Relaxed structures: amorphous As30Ge12S32Te26

A learned potential made each cell by melting and quenching, and DFT then relaxed it at 0 K.

A cell of the glass, with its volume free (As30Ge12S32Te26), relaxed in r2SCAN+rVV10:
100
Lattice="14.3057 0 0 0 14.3057 0 0 0 14.3057" pbc="T T T"
Te 12.778 8.614 0.168
Ge 6.264 13.528 0.523
S 1.688 10.5 0.558
S 4.157 12.742 0.568
As 0.137 0.038 0.749
S 13.227 12.421 0.742
As 9.406 7.512 0.803
As 3.517 9.148 0.859
As 4.114 5.717 1.001
S 9.814 14.122 0.958
Te 11.671 6.177 1.131
Te 7.806 5.478 1.225
S 2.972 2.1 1.338
S 10.666 3.499 1.322
S 6.619 1.254 1.395
Te 0.207 4.45 1.593
S 7.183 11.861 1.707
As 12.497 2.522 1.831
Ge 0.179 9.443 1.884
As 10.639 11.072 2.284
Ge 4.786 1.78 2.553
As 8.947 12.928 2.688
As 12.512 12.584 2.87
Te 1.418 7.446 3.029
Ge 9.234 7.952 3.258
S 5.159 3.758 3.492
Te 1.726 12.397 3.55
As 6.002 6.868 3.689
S 7.208 8.788 3.882
As 13.89 10.752 3.924
S 4.247 0.269 4.094
As 0.595 1.69 4.187
Te 3.878 10.775 4.276
Te 9.707 5.684 4.434
Te 10.904 9.615 4.438
S 8.368 2.05 4.541
Te 14.013 4.143 4.865
Ge 6.756 3.498 5.064
As 2.326 8.798 5.126
As 2.801 1.399 5.435
As 7.358 5.834 5.556
S 10.389 13.52 5.554
Te 4.09 6.979 5.698
As 8.635 12.043 5.815
S 14.054 0.492 5.944
Te 11.728 3.002 5.949
S 6.883 13.43 5.927
As 1.666 13.579 6.06
As 7.904 1.074 6.572
S 6.012 2.35 6.845
Te 13.366 7.569 6.889
Te 6.131 9.957 7.033
Te 13.488 11.762 7.456
Ge 11.177 12.902 7.585
As 11.114 4.727 7.892
S 9.02 3.794 7.954
Te 1.415 6.944 8.126
S 9.393 7.725 8.181
As 9.292 11.479 8.281
Te 4.306 14.096 8.521
As 14.281 3.16 8.595
Ge 7.204 8.153 8.558
As 12.62 9.52 8.558
Te 3.973 10.075 8.713
S 11.266 0.519 8.785
S 6.13 6.175 8.784
S 8.169 13.151 9.278
Ge 7.764 4.809 9.545
As 12.114 3.459 9.802
As 0.95 5.05 9.934
As 9.488 0.462 10.15
As 4.8 12.086 10.212
Te 0.546 1.276 10.349
Ge 3.149 1.359 10.251
Te 3.978 3.843 10.262
Ge 9.309 7.735 10.442
Te 0.187 9.196 10.355
S 7.434 8.933 10.664
Te 6.555 2.89 10.765
Te 12.975 5.644 11.019
S 9.12 5.628 11.149
As 10.62 10.739 11.323
S 2.87 11.836 11.382
Te 13.193 11.36 11.539
S 11.026 8.499 11.56
Te 3.452 7.597 11.787
S 10.703 13.81 11.847
S 4.187 0.85 12.217
S 7.165 13.565 12.776
As 4.745 9.518 13.013
Ge 3.136 13.383 12.987
S 0.958 13.772 13.035
Te 1.192 4.038 13.32
S 9.645 10.85 13.402
Ge 9.266 13.041 13.385
As 5.99 6.188 13.702
As 3.668 3.587 14.044
S 6.381 8.358 14.145
S 12.915 1.427 14.17
As 2.413 7.11 14.207

A cell of the glass, with its volume free (As30Ge12S32Te26), relaxed in r2SCAN+rVV10:
100
Lattice="14.2561 0 0 0 14.2561 0 0 0 14.2561" pbc="T T T"
As 3.593 7.729 0.126
Ge 13.036 0.663 0.161
As 5.787 2.774 0.24
As 11.616 4.251 0.414
Te 4.289 13.628 0.536
As 10.941 6.67 0.83
Te 1.296 10.067 1.194
As 13.881 4.481 1.488
As 4.479 9.602 1.503
Ge 8.342 13.384 1.657
Te 1.873 0.008 1.756
S 7.349 11.392 1.903
S 10.453 3.16 2.018
Ge 8.571 4.376 1.971
As 0.037 12.205 2.038
S 10.547 13.082 1.971
S 9.351 6.443 2.382
Te 6.24 7.814 2.403
Te 12.435 9.718 2.432
Ge 5.171 3.534 2.594
Ge 5.297 0.02 2.835
Te 13.317 1.245 2.859
S 7.47 0.628 3.018
Te 13.421 6.427 3.237
Te 3.388 5.295 3.365
S 7.11 4.114 3.61
As 10.999 0.204 3.709
As 3.504 8.893 3.706
S 4.377 1.804 3.805
Te 10.055 9.851 3.855
Ge 6.519 11.266 4.009
S 4.808 12.702 4.365
As 1.797 3.569 4.573
As 5.741 9.035 4.714
Te 2.171 10.931 4.746
Te 0.024 9.092 4.963
S 11.693 12.825 5.122
S 10.156 3.134 5.253
As 14.216 5.084 5.361
S 8.047 11.808 5.59
As 13.57 1.632 5.832
S 1.162 0.297 5.967
As 9.043 1.276 6.055
Te 10.825 8.664 6.179
S 2.66 3.575 6.694
Te 1.107 6.989 6.736
S 8.433 6.153 6.823
As 12.754 10.296 6.89
As 12.371 14.021 6.919
S 6.167 3.408 7.127
Ge 9.546 4.208 7.111
As 6.449 11.601 7.209
Ge 2.524 1.419 7.311
S 4.484 0.303 7.457
S 10.451 0.656 7.703
Te 4.562 6.977 7.658
Te 11.871 5.353 7.83
Ge 6.605 5.447 7.929
As 8.019 2.494 8.074
S 7.285 9.72 8.152
As 13.718 3.484 8.542
S 7.29 13.282 8.51
S 3.805 10.195 8.653
S 10.289 11.265 8.855
Te 13.275 8.818 9.019
As 5.503 8.866 9.312
S 2.115 1.388 9.557
Ge 4.2 0.581 9.661
Ge 8.72 12.409 9.977
Te 0.846 5.091 10.236
Ge 11.914 10.697 10.319
Te 12.424 2.152 10.364
Te 11.036 6.106 10.391
Te 7.077 5.254 10.507
As 3.122 11.464 10.47
As 4.736 3.92 10.649
Te 13.47 12.761 10.555
S 5.698 1.875 10.733
Te 9.994 3.607 10.802
S 9.485 0.04 10.887
S 4.633 13.074 10.941
As 8.928 9.29 11.321
S 7.75 11.205 11.587
As 13.702 4.079 12.199
S 10.964 9.92 12.194
S 4.025 10.398 12.224
As 2.627 8.632 12.251
As 0.749 12.184 12.621
As 0.441 9.71 12.999
As 10.048 13.572 12.96
Te 3.961 4.255 13.166
S 9.533 6.668 13.226
S 11.133 1.274 13.299
Te 0.816 2.066 13.396
Te 5.997 7.088 13.379
As 8.322 8.548 13.63
Te 0.251 6.164 13.81
S 7.989 14.092 13.843
As 13.093 12.449 14.136
S 7.657 3.96 14.209

A cell of the glass, with its volume free (As30Ge12S32Te26), relaxed in r2SCAN+rVV10:
100
Lattice="14.2142 0 0 0 14.2142 0 0 0 14.2142" pbc="T T T"
Ge 6.323 8.773 0.032
S 0.876 0.121 0.273
S 7.888 10.347 0.279
S 1.102 10.841 0.299
As 5.816 1.112 0.739
S 11.834 10.081 0.831
As 5.391 12.852 0.809
As 3.638 2.292 0.915
S 7.267 6.995 0.886
S 4.44 9.486 0.97
Te 11.72 1.54 1.243
Ge 5.351 5.698 1.297
As 9.191 0.893 1.525
Ge 13.878 9.67 1.626
S 6.768 3.872 1.82
Te 0.138 7.177 1.795
S 9.937 4.732 2.18
Te 9.961 12.762 2.438
As 12.518 13.574 2.504
S 6.831 12.727 2.594
As 2.548 7.271 2.977
Ge 6.181 0.657 3.112
Te 2.424 1.173 3.078
S 2.551 11.62 3.311
As 8.127 4.39 3.502
S 2.475 5.073 3.496
As 11.541 5.701 3.467
Te 13.225 3.687 3.661
S 13.563 10.565 3.666
Te 8.501 1.706 4.095
Te 5.501 8.205 4.164
As 4.322 12.152 4.611
As 4.298 0.529 4.723
As 12.184 0.127 4.875
As 1.267 10.613 4.886
As 0.851 4.936 5.147
Te 5.191 4.255 5.236
As 1.708 8.142 5.152
S 7.451 7.535 5.464
Te 10.969 11.965 5.6
S 0.024 13.846 5.561
As 10.416 5.807 5.784
Te 12.374 7.578 6.245
As 3.909 8.319 6.249
Te 1.713 2.716 6.25
S 6.707 10.891 6.341
S 3.327 12.038 6.711
Te 11.167 3.625 6.839
S 9.288 13.161 6.914
Te 7.291 3.563 7.003
Te 3.838 5.775 7.121
Ge 7.497 8.966 7.178
Te 12.91 11.038 7.335
Ge 5.335 11.992 7.72
S 6.343 14.007 7.724
S 9.575 9.437 7.82
As 14.025 13.436 7.794
S 12.316 0.599 8.381
Te 0.388 3.314 8.577
As 13.199 6.888 8.671
S 6.388 7.907 8.81
Ge 10.404 13.745 8.789
Te 0.568 8.984 9.033
As 8.756 10.994 9.331
Te 5.964 3.367 9.355
Ge 5.36 0.835 9.464
As 9.766 6.265 9.46
Te 2.878 0.125 9.723
Te 2.841 7.542 9.739
S 9.181 1.111 9.763
S 5.237 11.164 9.755
Te 11.178 4.112 10.013
As 11.465 8.055 10.014
S 10.685 11.934 10.036
As 2.382 3.728 10.28
As 3.109 11.692 10.391
Ge 7.362 8.126 10.821
As 1.404 5.837 11.157
S 8.789 9.783 11.232
S 8.471 6.266 11.329
S 0.206 12.463 11.449
S 6.031 0.183 11.524
S 13.748 1.441 11.507
Ge 8.225 0.645 11.773
S 5.576 8.362 12.142
Ge 1.401 2.508 12.21
Te 12.327 7.393 12.395
As 0.231 10.408 12.384
S 3.656 11.66 12.551
Te 10.91 3.914 12.833
As 12.004 9.967 12.82
As 13.473 13.948 12.947
Te 8.353 2.934 13.048
Te 4.745 4.504 12.969
S 8.866 13.163 13.119
As 6.914 11.927 13.153
As 2.729 0.744 13.328
As 2.546 5.884 13.347
Ge 3.036 9.46 13.275
Te 0.642 4.18 14.052

A cell of the glass, with its volume free (As30Ge12S32Te26), relaxed in r2SCAN+rVV10:
100
Lattice="14.3446 0 0 0 14.3446 0 0 0 14.3446" pbc="T T T"
Te 5.416 5.881 0.198
As 1.22 7.862 0.183
As 12.064 8.101 0.221
Ge 4.891 10.475 0.16
Ge 2.379 12.872 0.226
As 10.335 0.32 0.472
S 12.533 0.954 0.512
S 10.633 12.358 0.528
S 8.383 7.01 0.685
Ge 8.315 9.243 0.722
As 12.983 4.929 0.878
Ge 6.159 3.487 1.023
Te 13.904 9.798 1.047
S 6.4 0.179 1.233
S 3.16 11.124 1.413
S 2.18 0.425 1.45
S 8.369 3.486 1.616
S 6.475 10.088 1.703
S 12.055 6.676 2.018
Te 0.798 4.443 2.31
As 1.136 7.056 2.521
Te 10.113 9.494 2.551
S 10.149 0.374 2.729
S 4.725 3.022 2.756
S 3.375 7.329 2.818
As 9.064 7.065 2.988
Ge 5.615 1.026 3.156
Ge 8.866 2.161 3.36
As 6.686 7.493 3.632
Ge 2.237 14.234 3.637
As 11.977 3.882 3.803
Te 13.098 1.099 4.132
S 1.238 12.245 4.074
S 4.387 13.91 4.29
S 7.276 1.253 4.637
As 13.462 12.727 4.649
Ge 3.193 8.456 4.751
S 10.019 3.265 4.891
Te 4.635 10.565 5.018
Te 1.226 1.661 5.211
As 4.323 5.241 5.248
Te 6.969 5.369 5.158
Te 0.672 8.784 5.166
Te 8.213 11.125 5.453
As 6.657 8.998 5.647
S 12.858 4.673 5.691
As 12.49 6.907 5.855
Te 9.814 7.333 6.277
S 4.072 7.184 6.397
As 10.351 9.945 6.472
Te 4.347 1.557 7.227
Te 13.692 12.891 7.299
Te 10.94 13.082 7.553
Te 3.987 4.27 7.653
Te 1.532 9.331 7.781
As 1.019 6.297 8.275
As 12.89 6.74 8.324
Te 0.223 3.541 8.357
As 9.269 10.613 8.596
Te 11.419 2.739 8.675
Te 13.233 9.323 8.664
Te 8.919 1.493 8.8
Te 7.323 8.773 8.87
As 7.285 3.584 9.021
S 8.696 5.294 9.109
S 2.392 13.629 9.273
As 3.789 0.987 9.72
S 4.321 10.713 9.674
Te 5.156 6.622 10.148
S 10.613 9.358 10.112
As 11.136 13.811 10.224
Te 1.963 2.916 10.446
S 1.086 6.528 10.546
As 6.346 10.401 10.669
S 12.741 12.257 10.749
Ge 3.061 12.136 10.89
Ge 11.477 3.695 11.136
Ge 2.984 5.44 11.168
As 9.042 6.184 11.181
S 9.335 13.022 11.338
As 6.385 3.53 11.372
S 11.27 5.919 11.408
As 11.947 10.361 11.642
Te 1.172 10.692 11.887
As 6.089 8.297 12.035
Te 6.936 1.069 12.1
S 13.391 3.176 12.241
S 9.889 2.769 12.399
S 0.599 0.206 12.473
As 12.828 0.999 12.608
As 8.316 4.35 12.688
As 3.987 13.48 12.748
Ge 10.164 11.558 12.834
S 8.557 9.96 12.977
S 4.202 8.769 13.226
S 5.707 12.126 13.218
As 13.778 6.552 13.477
As 0.176 12.507 13.522
Te 2.866 4.985 13.784
As 5.292 1.526 14.107

A cell of the glass, with its volume free (As30Ge12S32Te26), relaxed in r2SCAN+rVV10:
100
Lattice="14.3384 0 0 0 14.3384 0 0 0 14.3384" pbc="T T T"
S 12.577 8.77 0.116
As 5.807 9.786 0.091
Te 2.383 5.007 0.285
S 5.493 2.974 0.592
As 10.85 6.249 0.608
S 11.567 1.538 0.655
As 3.259 2.662 1.043
S 8.091 0.554 1.052
As 5.927 7.581 1.231
S 0.265 11.477 1.177
Ge 13.522 0.654 1.311
S 11.037 12.072 1.446
Te 8.917 4.763 1.544
As 10.733 8.637 1.466
Te 12.901 5.178 1.85
Ge 6.284 1.425 1.994
S 7.674 11.708 2.218
Ge 13.041 12.696 2.233
Te 4.534 10.391 2.308
S 4.716 14.211 2.408
Te 3.131 6.514 2.507
S 0.334 1.99 2.743
S 7.584 8.133 2.68
Ge 9.621 12.133 3.183
S 13.031 8.885 3.354
As 3.313 3.26 3.458
As 5.595 4.277 3.626
As 6.816 10.102 3.602
As 1.445 0.243 3.722
S 6.87 2.368 3.921
S 9.703 14.21 4.047
As 3.799 0.951 4.223
S 10.961 3.043 4.346
As 12.314 4.94 4.411
Te 10.583 6.944 4.395
S 13.144 12.411 4.439
Te 1.465 5.763 4.649
Ge 12.222 10.338 4.709
S 9.949 10.538 4.708
S 4.504 8.097 4.911
As 0.645 8.102 5.416
As 8.752 5.471 5.483
S 5.343 4.564 5.899
Te 6.44 12.915 5.966
Te 0.383 0.752 6.11
As 2.96 9.199 6.14
Ge 8.777 13.985 6.079
S 7.787 7.362 6.22
Ge 5.635 6.748 6.293
Ge 10.43 2.849 6.505
S 8.478 1.763 6.785
S 12.678 10.059 6.925
As 1.613 2.853 7.241
As 3.849 1.842 7.42
S 10.031 4.861 7.356
As 11.842 7.988 7.375
Te 14.15 6.721 7.539
As 1.424 13.007 7.603
S 10.108 13.065 7.624
S 11.957 1.89 7.832
Te 6.741 10.933 7.962
As 9.449 10.948 8.088
As 2.819 7.858 8.204
S 5.002 7.124 8.377
As 3.355 14.155 8.742
As 4.677 3.426 9.193
Te 2.747 10.306 9.28
S 0.002 13.332 9.323
As 0.87 2.654 9.606
Ge 11.167 2.655 9.81
Te 2.435 4.694 9.754
Te 8.138 6.326 9.879
As 13.464 11.262 9.961
Te 11.553 8.526 10.073
Te 8.613 2.444 10.156
As 12.17 4.931 10.159
S 9.527 11.276 10.345
As 8.18 13.152 10.535
As 2.239 0.8 10.686
Te 7.342 8.946 10.732
Te 5.748 12.037 11.007
As 10.402 6.355 11.24
As 0.974 10.115 11.23
S 12.038 1.165 11.251
Te 4.533 1.876 11.279
Te 5.295 7.252 11.728
Te 12.354 12.081 12.183
S 1.921 11.882 12.297
Te 13.302 4.505 12.515
S 8.885 13.399 12.658
Te 9.152 3.406 12.787
Ge 11.147 9.345 12.796
Ge 11.655 2.533 12.981
Te 3.664 8.901 13.215
As 7.266 0.513 13.274
Ge 0.207 12.544 13.549
Te 5.188 13.145 13.505
S 0.549 0.397 13.893
Te 7.314 6.049 13.918
S 9.32 9.29 14.083

A cell of the glass, with its volume free (As30Ge12S32Te26), relaxed in r2SCAN+rVV10:
100
Lattice="14.3085 0 0 0 14.3085 0 0 0 14.3085" pbc="T T T"
As 14.075 1.239 0.346
Te 4.369 5.23 0.749
As 2.183 6.53 0.736
Te 13.216 8.572 0.924
As 4.883 13.104 0.904
S 0.672 3.16 1.059
Te 9.35 13.342 1.164
Te 3.355 0.948 1.385
S 10.915 2.637 1.37
S 6.909 1.805 1.505
S 6.881 9.543 1.716
S 2.238 10.425 1.754
S 13.741 12.52 2.104
Te 9.849 6.813 2.216
As 6.568 14.085 2.496
As 3.486 8.685 2.592
Ge 12.83 10.494 2.611
As 12.505 2.328 2.943
S 10.623 10.781 2.895
Ge 7.74 7.99 3.122
As 1.17 5.465 3.453
Te 3.096 3.676 3.6
As 1.203 12.808 3.574
S 6.123 6.536 3.703
Te 4.578 0.354 4.075
Te 4.779 10.366 4.222
Te 11.557 0.098 4.282
S 0.455 0.605 4.308
S 11.247 7.441 4.353
S 13.823 9.773 4.446
Te 11.714 4.183 4.628
Te 2.274 7.533 4.601
Ge 10.397 9.436 4.682
As 9.024 0.782 4.894
S 8.172 9.168 4.973
Te 8.209 12.565 5.153
As 2.179 1.765 5.314
As 14.14 11.762 5.433
Ge 14.143 4.819 5.492
Ge 6.361 6.109 5.913
As 3.381 11.938 5.869
Te 5.834 3.573 6.244
S 11.193 10.477 6.509
As 11.971 1.289 6.662
Te 13.768 7.034 6.841
As 5.964 14.228 6.838
S 8.373 6.029 6.911
S 9.652 1.375 6.966
Te 0.809 3.007 7.132
S 4.955 7.259 7.239
Te 1.521 10.705 7.196
As 3.422 5.58 7.343
As 5.472 11.787 7.308
As 9.56 11.86 7.325
S 12.574 13.647 7.619
S 4.092 0.689 7.993
As 8.7 9.597 8.042
As 7.687 4.171 8.105
Te 1.482 6.723 8.732
Te 7.356 0.393 9.099
S 6.753 9.354 9.207
As 4.289 4.26 9.386
As 11.007 7.946 9.436
S 4.726 12.003 9.506
S 1.648 13.617 9.454
Te 12.221 4.879 9.571
S 6.344 5.092 9.74
S 10.071 10.04 9.776
Ge 12.756 14.183 9.806
As 4.888 0.07 9.975
As 0.521 1.118 10.126
S 11.058 1.138 10.43
S 1.736 10.118 10.608
As 6.706 11.07 10.603
S 12.928 12.156 10.731
As 9.103 7.048 10.807
Ge 0.912 12.05 10.93
Te 9.93 4.563 11.057
S 3.543 5.438 11.255
As 13.795 6.12 11.352
Te 12.662 8.527 11.388
Ge 9.553 13.949 11.443
As 1.889 4.005 11.702
S 8.599 1.608 12.424
Ge 1.02 0.719 12.55
Te 5.399 9.712 12.498
Te 3.298 2 12.771
Te 2.076 8.113 12.903
S 1.495 12.891 12.947
As 10.242 7.498 12.95
S 13.058 5.264 13.316
S 5.987 13.657 13.313
S 9.469 9.626 13.366
Te 11.384 13.549 13.628
As 11.864 1.949 13.737
Ge 0.903 4.812 13.869
Ge 7.441 8.873 13.944
Ge 7.694 0.589 14.126
Te 7.936 6.315 14.093
As 0.898 10.007 14.289
